Relaxed structures from a DFT study of cyclo[C(CH2CH3)CH2CH2CHCH] adsorbed on Ni(111)

They can include metastable forms and reference structures, such as a clean host or a free molecule. Learned potentials proposed many of the starting structures, and made any amorphous part.

A slab (C7H11Ni64, net moment 38.4 μB), relaxed in rev-vdW-DF2 with the first 32 atoms held:
82
Lattice="9.8909 0 0 -4.9455 8.5658 0 0 0 25" pbc="T T F"
Ni 0 0 6
Ni 2.473 0 6
Ni 4.946 0 6
Ni 7.418 0 6
Ni -1.236 2.141 6
Ni 1.236 2.141 6
Ni 3.709 2.141 6
Ni 6.182 2.141 6
Ni -2.473 4.283 6
Ni 0 4.283 6
Ni 2.473 4.283 6
Ni 4.946 4.283 6
Ni -3.709 6.424 6
Ni -1.236 6.424 6
Ni 1.236 6.424 6
Ni 3.709 6.424 6
Ni 0 1.428 8.019
Ni 2.473 1.428 8.019
Ni 4.946 1.428 8.019
Ni 7.418 1.428 8.019
Ni -1.236 3.569 8.019
Ni 1.236 3.569 8.019
Ni 3.709 3.569 8.019
Ni 6.182 3.569 8.019
Ni -2.473 5.71 8.019
Ni 0 5.71 8.019
Ni 2.473 5.71 8.019
Ni 4.946 5.71 8.019
Ni -3.709 7.852 8.019
Ni -1.236 7.852 8.019
Ni 1.236 7.852 8.019
Ni 3.709 7.852 8.019
Ni 1.258 0.701 10.046
Ni 3.718 0.703 10.037
Ni 8.66 0.71 10.025
Ni 2.476 2.849 10.018
Ni 0.004 2.852 10.023
Ni 4.956 2.85 10.017
Ni 7.425 2.852 10.026
Ni 1.238 4.995 10.017
Ni 3.715 4.995 10.026
Ni 6.193 4.993 10.022
Ni 2.474 7.136 10.022
Ni 4.956 7.137 10.024
Ni 6.17 0.697 10.051
Ni -1.228 5.019 10.058
Ni -2.454 7.135 10.051
Ni -0.01 7.141 10.069
Ni -1.225 2.134 12.022
Ni 1.238 2.148 12.023
Ni 6.198 2.149 12.015
Ni 3.712 2.179 11.986
Ni -2.464 4.272 12.02
Ni 0.012 4.269 12.012
Ni 2.486 4.277 12.019
Ni 4.953 4.282 12.018
Ni 1.275 6.397 11.998
Ni 3.722 6.419 12.025
Ni 6.167 6.408 12.006
Ni 2.493 8.562 12.018
Ni 4.944 8.562 12.025
Ni 2.466 0.005 12.072
Ni 4.979 0.024 12.165
Ni -1.221 6.397 12.23
C -1.314 8.032 13.839
H -2.317 8.529 13.963
C 4.844 0.214 14.125
H 7.574 3.945 14.236
H 0.91 5.857 14.166
C -1.169 6.623 14.221
H 4.759 1.274 14.389
H -3.273 6.255 14.532
H 1.872 7.982 14.728
C 0.246 6.47 14.813
C -2.307 5.989 15.002
C 0.803 7.903 14.978
C -2.228 4.481 15.203
H -1.273 4.171 15.652
H 6.845 4.13 15.848
H 0.206 5.931 15.774
H -2.306 6.478 16.001
H 0.694 8.231 16.03

A slab (C7H11Ni64, net moment 38.4 μB), relaxed in rev-vdW-DF2 with the first 32 atoms held:
82
Lattice="9.8909 0 0 -4.9455 8.5658 0 0 0 25" pbc="T T F"
Ni 0 0 6
Ni 2.473 0 6
Ni 4.946 0 6
Ni 7.418 0 6
Ni -1.236 2.141 6
Ni 1.236 2.141 6
Ni 3.709 2.141 6
Ni 6.182 2.141 6
Ni -2.473 4.283 6
Ni 0 4.283 6
Ni 2.473 4.283 6
Ni 4.946 4.283 6
Ni -3.709 6.424 6
Ni -1.236 6.424 6
Ni 1.236 6.424 6
Ni 3.709 6.424 6
Ni 0 1.428 8.019
Ni 2.473 1.428 8.019
Ni 4.946 1.428 8.019
Ni 7.418 1.428 8.019
Ni -1.236 3.569 8.019
Ni 1.236 3.569 8.019
Ni 3.709 3.569 8.019
Ni 6.182 3.569 8.019
Ni -2.473 5.71 8.019
Ni 0 5.71 8.019
Ni 2.473 5.71 8.019
Ni 4.946 5.71 8.019
Ni -3.709 7.852 8.019
Ni -1.236 7.852 8.019
Ni 1.236 7.852 8.019
Ni 3.709 7.852 8.019
Ni 1.241 0.714 10.027
Ni 4.949 2.848 10.017
Ni 7.423 2.847 10.024
Ni 0.005 2.853 10.027
Ni 2.475 2.852 10.024
Ni -1.226 4.995 10.024
Ni 1.242 5.013 10.047
Ni 3.71 4.994 10.019
Ni 6.189 4.993 10.026
Ni -2.466 7.14 10.02
Ni 0.011 7.146 10.046
Ni 2.474 7.144 10.04
Ni 4.952 7.141 10.018
Ni 3.736 0.7 10.056
Ni 6.188 0.696 10.064
Ni 8.641 0.701 10.054
Ni 0.024 0 12.023
Ni 2.472 0.003 12.016
Ni -1.223 2.147 12.02
Ni 1.241 2.143 12.03
Ni 3.701 2.149 12.012
Ni 6.181 2.177 11.998
Ni -2.464 4.285 12.025
Ni 0.001 4.273 12.027
Ni 2.484 4.272 12.025
Ni 4.952 4.287 12.018
Ni -3.7 6.421 12.019
Ni -1.253 6.41 12.001
Ni 3.749 6.398 11.989
Ni 1.242 6.407 12.073
Ni 4.94 0.019 12.199
Ni 7.467 0.001 12.174
C 1.341 7.69 13.857
H 5.598 2.146 14.034
H 1.253 6.578 13.986
C 2.598 8.363 14.14
C 0.203 8.549 14.188
H -1.341 7.049 14.362
H 3.47 7.758 14.412
C 5.732 1.294 14.745
H 7.87 1.893 14.772
H 3.112 0.097 14.885
C -0.992 7.949 14.905
C 7.231 1.023 14.986
H 5.2 1.613 15.656
H 7.396 0.748 16.046
H 0.135 6.8 16.386
C -0.666 7.553 16.356
H -1.554 7.123 16.841
H -0.342 8.418 16.953

A slab (C7H11Ni64, net moment 38.4 μB), relaxed in rev-vdW-DF2 with the first 32 atoms held:
82
Lattice="9.8909 0 0 -4.9455 8.5658 0 0 0 25" pbc="T T F"
Ni 0 0 6
Ni 2.473 0 6
Ni 4.946 0 6
Ni 7.418 0 6
Ni -1.236 2.141 6
Ni 1.236 2.141 6
Ni 3.709 2.141 6
Ni 6.182 2.141 6
Ni -2.473 4.283 6
Ni 0 4.283 6
Ni 2.473 4.283 6
Ni 4.946 4.283 6
Ni -3.709 6.424 6
Ni -1.236 6.424 6
Ni 1.236 6.424 6
Ni 3.709 6.424 6
Ni 0 1.428 8.019
Ni 2.473 1.428 8.019
Ni 4.946 1.428 8.019
Ni 7.418 1.428 8.019
Ni -1.236 3.569 8.019
Ni 1.236 3.569 8.019
Ni 3.709 3.569 8.019
Ni 6.182 3.569 8.019
Ni -2.473 5.71 8.019
Ni 0 5.71 8.019
Ni 2.473 5.71 8.019
Ni 4.946 5.71 8.019
Ni -3.709 7.852 8.019
Ni -1.236 7.852 8.019
Ni 1.236 7.852 8.019
Ni 3.709 7.852 8.019
Ni 1.246 0.713 10.021
Ni 8.655 0.713 10.024
Ni 4.946 2.845 10.039
Ni 7.407 2.842 10.046
Ni 0.004 2.852 10.025
Ni -1.23 4.995 10.024
Ni 1.239 4.994 10.025
Ni 3.709 4.992 10.017
Ni 6.19 4.99 10.019
Ni -2.464 7.137 10.017
Ni 2.473 7.134 10.022
Ni 4.951 7.137 10.026
Ni 3.73 0.718 10.069
Ni 6.175 0.71 10.051
Ni 2.494 2.839 10.051
Ni 0.004 7.162 10.06
Ni -1.222 2.138 12.026
Ni 1.229 2.139 12.018
Ni -2.463 4.291 12.024
Ni -0.001 4.276 12.023
Ni 2.469 4.29 12.014
Ni 4.954 4.319 11.987
Ni -3.707 6.42 12.021
Ni -1.235 6.414 12.014
Ni 1.241 6.412 12.021
Ni 3.717 6.423 12.018
Ni -2.498 8.541 11.994
Ni 2.504 8.548 12.005
Ni 4.947 8.561 12.025
Ni 6.201 2.147 12.073
Ni 3.687 2.163 12.167
Ni 0.004 8.54 12.237
C 5.062 1.589 13.85
H 6.057 2.101 13.97
C 3.837 2.321 14.128
C 4.936 0.183 14.234
H 1.139 6.072 14.221
H -2.062 7.919 14.239
H 3.909 3.382 14.394
H 2.103 8.385 14.495
H 1.874 1.483 14.7
C 3.533 0.011 14.85
C 2.938 1.433 14.976
C 1.148 8.118 14.987
C 1.076 6.61 15.19
H 0.134 6.299 15.665
H 1.913 6.259 15.811
H -1.336 8.081 15.833
H 6.114 0.041 15.985
H 3.011 1.784 16.023

A slab (C7H11Ni64, net moment 38.5 μB), relaxed in rev-vdW-DF2 with the first 32 atoms held:
82
Lattice="9.8909 0 0 -4.9455 8.5658 0 0 0 25" pbc="T T F"
Ni 0 0 6
Ni 2.473 0 6
Ni 4.946 0 6
Ni 7.418 0 6
Ni -1.236 2.141 6
Ni 1.236 2.141 6
Ni 3.709 2.141 6
Ni 6.182 2.141 6
Ni -2.473 4.283 6
Ni 0 4.283 6
Ni 2.473 4.283 6
Ni 4.946 4.283 6
Ni -3.709 6.424 6
Ni -1.236 6.424 6
Ni 1.236 6.424 6
Ni 3.709 6.424 6
Ni 0 1.428 8.019
Ni 2.473 1.428 8.019
Ni 4.946 1.428 8.019
Ni 7.418 1.428 8.019
Ni -1.236 3.569 8.019
Ni 1.236 3.569 8.019
Ni 3.709 3.569 8.019
Ni 6.182 3.569 8.019
Ni -2.473 5.71 8.019
Ni 0 5.71 8.019
Ni 2.473 5.71 8.019
Ni 4.946 5.71 8.019
Ni -3.709 7.852 8.019
Ni -1.236 7.852 8.019
Ni 1.236 7.852 8.019
Ni 3.709 7.852 8.019
Ni 1.231 0.702 10.034
Ni 3.714 0.708 10.016
Ni 6.191 0.708 10.02
Ni 8.669 0.702 10.037
Ni 0.006 2.849 10.029
Ni 2.481 2.852 10.026
Ni 4.952 2.858 10.022
Ni 7.423 2.853 10.029
Ni -1.232 4.994 10.025
Ni 1.242 4.994 10.023
Ni 3.716 5.011 10.046
Ni -2.48 7.127 10.038
Ni 0.006 7.135 10.026
Ni 2.496 7.126 10.049
Ni 6.186 5.011 10.051
Ni 4.951 7.124 10.061
Ni 2.513 0.018 11.992
Ni 7.398 0.01 12.006
Ni -1.233 2.146 12.026
Ni 1.243 2.144 12.024
Ni 3.714 2.131 12.019
Ni 6.189 2.133 12.024
Ni 4.942 4.241 12.006
Ni -2.459 4.271 12.018
Ni 0.004 4.276 12.029
Ni 2.46 4.271 12.011
Ni -1.217 6.416 12.019
Ni 1.236 6.413 12.013
Ni 0.009 8.564 12.02
Ni 0.002 0.008 12.072
Ni -3.666 6.423 12.174
Ni 3.708 6.402 12.201
C 5.052 7.292 13.869
H 4.415 4.254 14.034
H 4.947 8.402 13.997
C -3.571 6.636 14.139
C 3.93 6.412 14.194
H -2.705 7.251 14.406
H 2.358 7.881 14.374
C 4.536 5.109 14.744
H 6.684 4.544 14.766
H 1.896 6.254 14.886
C 2.722 6.985 14.912
C 6.031 5.403 14.984
H 4.012 4.778 15.656
H 6.195 5.678 16.044
C 3.039 7.376 16.366
H 3.827 8.144 16.402
H 2.142 7.787 16.852
H 3.377 6.513 16.958

A slab (C7H11Ni64, net moment 38.5 μB), relaxed in rev-vdW-DF2 with the first 32 atoms held:
82
Lattice="9.8909 0 0 -4.9455 8.5658 0 0 0 25" pbc="T T F"
Ni 0 0 6
Ni 2.473 0 6
Ni 4.946 0 6
Ni 7.418 0 6
Ni -1.236 2.141 6
Ni 1.236 2.141 6
Ni 3.709 2.141 6
Ni 6.182 2.141 6
Ni -2.473 4.283 6
Ni 0 4.283 6
Ni 2.473 4.283 6
Ni 4.946 4.283 6
Ni -3.709 6.424 6
Ni -1.236 6.424 6
Ni 1.236 6.424 6
Ni 3.709 6.424 6
Ni 0 1.428 8.019
Ni 2.473 1.428 8.019
Ni 4.946 1.428 8.019
Ni 7.418 1.428 8.019
Ni -1.236 3.569 8.019
Ni 1.236 3.569 8.019
Ni 3.709 3.569 8.019
Ni 6.182 3.569 8.019
Ni -2.473 5.71 8.019
Ni 0 5.71 8.019
Ni 2.473 5.71 8.019
Ni 4.946 5.71 8.019
Ni -3.709 7.852 8.019
Ni -1.236 7.852 8.019
Ni 1.236 7.852 8.019
Ni 3.709 7.852 8.019
Ni 1.242 0.71 10.026
Ni 3.715 0.71 10.023
Ni 6.189 0.709 10.026
Ni 8.662 0.713 10.016
Ni 0.006 2.867 10.038
Ni 2.478 2.853 10.025
Ni 4.954 2.853 10.029
Ni 7.426 2.866 10.034
Ni 3.713 4.994 10.029
Ni 6.2 4.99 10.037
Ni -2.45 7.124 10.049
Ni -0.009 7.125 10.046
Ni 2.474 7.131 10.022
Ni 4.955 7.133 10.02
Ni -1.221 4.999 10.061
Ni 1.226 4.986 10.051
Ni 2.482 0.006 12.013
Ni 4.95 0.017 12.011
Ni 7.43 0.002 12.019
Ni 1.253 2.129 12.019
Ni 3.717 2.142 12.029
Ni 6.183 2.135 12.024
Ni 8.659 2.098 11.993
Ni 2.49 4.277 12.019
Ni 4.943 4.278 12.025
Ni 1.271 6.449 12.005
Ni 3.72 6.423 12.024
Ni 6.163 6.437 12.006
Ni -4.939 8.56 12.02
Ni 7.412 4.277 12.072
Ni 0.023 4.247 12.175
Ni -1.218 6.437 12.201
C -1.318 4.829 13.869
H -2.331 4.363 13.997
H 0.992 6.901 14.035
C -0.115 4.06 14.14
C -1.118 6.24 14.194
H -0.214 3.002 14.407
H -3.177 6.865 14.372
C 0.313 6.368 14.746
H 1.878 4.793 14.767
C -2.22 6.999 14.911
H -2.002 8.08 14.884
C 0.808 4.927 14.985
H 0.337 6.987 15.657
H 0.651 4.646 16.045
H -2.673 5.464 16.402
C -2.402 6.53 16.365
H -3.206 7.101 16.85
H -1.486 6.669 16.958
